Relaxed structures: Fm-3m SrF2(110) on I-42d MgSiAs2(101)

3 cells of SrF2(110) on 2 of MgSiAs2(101), with [001] along [010]; the film is strained by +2.2% and −0.4% in the plane and −0.7% along its normal. The learned potential PET-MAD placed the film on the substrate, for up to three pairs of terminations. DFT then relaxed up to 6 Å on each side of the interface, with the rest of the substrate held and the rest of the film rigid, and the same atoms of each slab alone.

The strained slab of Fm-3m SrF2(110) alone (54 F and 27 Sr atoms), relaxed in r2SCAN+rVV10:
81
Lattice="5.9008 0 0 0 12.1927 0 0 0 30.24" pbc="T T F"
F 2.071 1.567 7.035
F 5.231 1.567 7.035
F 2.071 5.632 7.035
F 5.231 5.631 7.035
F 2.071 9.696 7.035
F 5.231 9.695 7.035
Sr 0.701 3.599 7.177
Sr 0.701 7.664 7.177
Sr 0.701 11.728 7.177
Sr 3.651 1.569 8.966
Sr 3.651 5.633 8.966
Sr 3.651 9.698 8.966
F 2.182 3.601 9.064
F 5.12 3.601 9.064
F 2.182 7.665 9.064
F 5.12 7.666 9.064
F 2.182 11.729 9.064
F 5.12 11.73 9.064
F 2.178 1.57 11.053
F 5.123 1.57 11.052
Sr 0.7 3.603 11.087
F 2.178 5.635 11.053
F 5.123 5.634 11.052
Sr 0.7 7.667 11.087
F 2.178 9.699 11.053
F 5.123 9.698 11.052
Sr 0.7 11.731 11.087
Sr 3.65 1.571 13.092
F 2.175 3.603 13.092
F 5.125 3.603 13.092
Sr 3.65 5.635 13.092
F 2.175 7.667 13.092
F 5.125 7.667 13.092
Sr 3.65 9.7 13.092
F 2.175 11.732 13.092
F 5.125 11.732 13.092
F 2.175 1.571 15.12
F 5.125 1.571 15.12
Sr 0.7 3.603 15.12
F 2.175 5.635 15.12
F 5.125 5.635 15.12
Sr 0.7 7.667 15.12
F 2.175 9.7 15.12
F 5.125 9.7 15.12
Sr 0.7 11.732 15.12
Sr 3.65 1.571 17.148
F 2.175 3.603 17.148
F 5.125 3.603 17.148
Sr 3.65 5.635 17.148
F 2.175 7.667 17.148
F 5.125 7.667 17.148
Sr 3.65 9.7 17.148
F 2.175 11.732 17.148
F 5.125 11.732 17.148
F 2.179 1.57 19.188
F 5.125 1.57 19.188
Sr 0.7 3.604 19.152
F 2.179 5.635 19.188
F 5.125 5.634 19.188
Sr 0.7 7.668 19.152
F 2.179 9.699 19.188
F 5.125 9.698 19.188
Sr 0.7 11.732 19.152
F 2.181 3.601 21.176
F 5.118 3.601 21.176
F 2.181 7.665 21.176
F 5.118 7.665 21.176
F 2.181 11.729 21.176
F 5.118 11.73 21.176
Sr 3.651 1.569 21.274
Sr 3.651 5.633 21.274
Sr 3.651 9.697 21.274
Sr 0.7 3.599 23.062
Sr 0.7 7.663 23.062
Sr 0.7 11.728 23.062
F 2.071 1.567 23.204
F 5.231 1.567 23.205
F 2.071 5.632 23.204
F 5.231 5.631 23.205
F 2.071 9.696 23.204
F 5.231 9.695 23.205

The interface (40 As, 54 F, 20 Mg, 20 Si and 27 Sr atoms), relaxed in r2SCAN+rVV10:
161
Lattice="5.9008 0 0 0 12.1927 0 0 0 57.6" pbc="T T F"
As 3.879 5.137 7.286
Mg 3.267 7.622 8.105
As 4.473 9.982 8.283
Mg 0.896 1.239 8.373
As 1.822 3.892 8.411
Si 5.691 5.374 8.936
Si 2.836 11.668 8.875
As 1.031 7.398 9.42
As 4.349 1.261 9.597
Si 5.776 9.337 10.182
Si 3.106 3.167 10.326
As 1.506 10.967 10.758
As 4.457 4.982 10.882
Mg 2.785 6.966 11.493
Mg 0.028 0.725 11.637
As 1.72 2.644 12.185
As 4.617 8.751 12.194
Mg 0 4.532 12.877
Mg 2.95 10.628 12.877
As 4.426 0.419 13.709
As 1.475 6.516 13.709
Si 2.95 2.197 14.168
Si 0 8.294 14.168
As 4.213 4.079 14.813
As 1.262 10.175 14.813
Si 2.95 5.96 15.459
Si 0 12.056 15.459
As 1.475 1.641 15.918
As 4.426 7.738 15.918
Mg 0 3.625 16.75
Mg 2.95 9.722 16.75
As 1.688 5.507 17.395
As 4.638 11.603 17.395
Mg 2.95 1.291 18.041
Mg 0 7.388 18.041
As 4.426 3.275 18.872
As 1.475 9.372 18.872
Si 2.95 5.053 19.332
Si 0 11.15 19.332
As 1.262 0.838 19.977
As 4.213 6.934 19.977
Si 0 2.719 20.623
Si 2.95 8.815 20.623
As 1.475 4.497 21.082
As 4.426 10.594 21.082
Mg 2.95 0.385 21.914
Mg 0 6.481 21.914
As 4.638 2.266 22.559
As 1.688 8.362 22.559
Mg 2.95 4.147 23.204
Mg 0 10.243 23.204
As 1.475 0.035 24.036
As 4.426 6.131 24.036
Si 0 1.813 24.495
Si 2.95 7.909 24.495
As 1.262 3.694 25.141
As 4.213 9.79 25.141
Si 0 5.575 25.786
Si 2.95 11.671 25.786
As 4.426 1.257 26.246
As 1.475 7.353 26.246
Mg 2.95 3.241 27.077
Mg 0 9.337 27.077
As 4.636 5.163 27.713
As 1.68 11.24 27.727
Mg 5.756 0.717 28.429
Mg 2.925 7.039 28.385
As 4.409 9.079 29.084
As 1.252 2.743 29.353
Si 0.017 4.764 29.65
Si 2.909 10.768 29.682
As 1.224 6.636 30.347
As 4.345 0.304 30.581
Si 3.299 2.461 30.74
Si 5.618 8.376 30.973
As 4.288 4.468 31.24
As 1.585 9.872 31.478
As 1.31 2.544 31.867
Mg 3.081 7.666 31.87
Mg 1.683 12.191 32.565
F 3.291 7.632 33.788
F 3.13 12.028 33.888
Sr 4.876 9.825 33.991
F 0.337 11.951 33.986
Sr 4.768 1.85 34.08
Sr 4.925 5.678 34.188
F 3.413 3.769 34.313
F 0.202 7.814 34.302
F 0.292 3.711 34.405
F 3.386 9.843 35.931
Sr 1.878 7.812 36.039
F 0.395 9.921 36.038
F 0.393 1.626 36.113
F 3.367 1.64 36.119
Sr 1.905 3.737 36.141
F 3.404 5.864 36.125
Sr 1.873 11.877 36.125
F 0.484 5.787 36.201
Sr 4.847 1.706 38.131
F 3.392 3.744 38.144
Sr 4.851 5.791 38.138
F 0.427 7.849 38.105
F 3.361 7.852 38.108
Sr 4.845 9.835 38.108
F 3.359 11.833 38.108
F 0.416 11.854 38.143
F 0.404 3.724 38.157
F 0.421 1.711 40.15
F 3.371 1.711 40.15
Sr 1.896 3.743 40.15
F 0.421 5.775 40.15
F 3.371 5.775 40.15
Sr 1.896 7.807 40.15
F 0.421 9.839 40.15
F 3.371 9.839 40.15
Sr 1.896 11.871 40.15
Sr 4.846 1.711 42.177
F 0.421 3.743 42.177
F 3.371 3.743 42.177
Sr 4.846 5.775 42.177
F 0.421 7.807 42.177
F 3.371 7.807 42.177
Sr 4.846 9.839 42.177
F 0.421 11.871 42.177
F 3.371 11.871 42.177
F 0.421 1.711 44.205
F 3.371 1.711 44.205
Sr 1.896 3.743 44.205
F 0.421 5.775 44.205
F 3.371 5.775 44.205
Sr 1.896 7.807 44.205
F 0.421 9.839 44.205
F 3.371 9.839 44.205
Sr 1.896 11.871 44.205
Sr 4.847 1.711 46.209
F 0.424 3.742 46.246
F 3.371 3.742 46.246
Sr 4.847 5.775 46.209
F 0.424 7.806 46.246
F 3.371 7.806 46.246
Sr 4.847 9.839 46.209
F 0.424 11.871 46.246
F 3.371 11.87 46.246
F 0.427 1.708 48.233
F 3.364 1.709 48.234
F 0.427 5.772 48.233
F 3.364 5.773 48.234
F 0.427 9.837 48.233
F 3.364 9.837 48.234
Sr 1.896 3.74 48.331
Sr 1.896 7.805 48.331
Sr 1.896 11.869 48.331
Sr 4.846 1.706 50.12
Sr 4.846 5.771 50.12
Sr 4.846 9.835 50.12
F 0.317 3.739 50.262
F 3.477 3.739 50.263
F 0.317 7.803 50.262
F 3.477 7.803 50.263
F 0.317 11.868 50.262
F 3.477 11.867 50.263
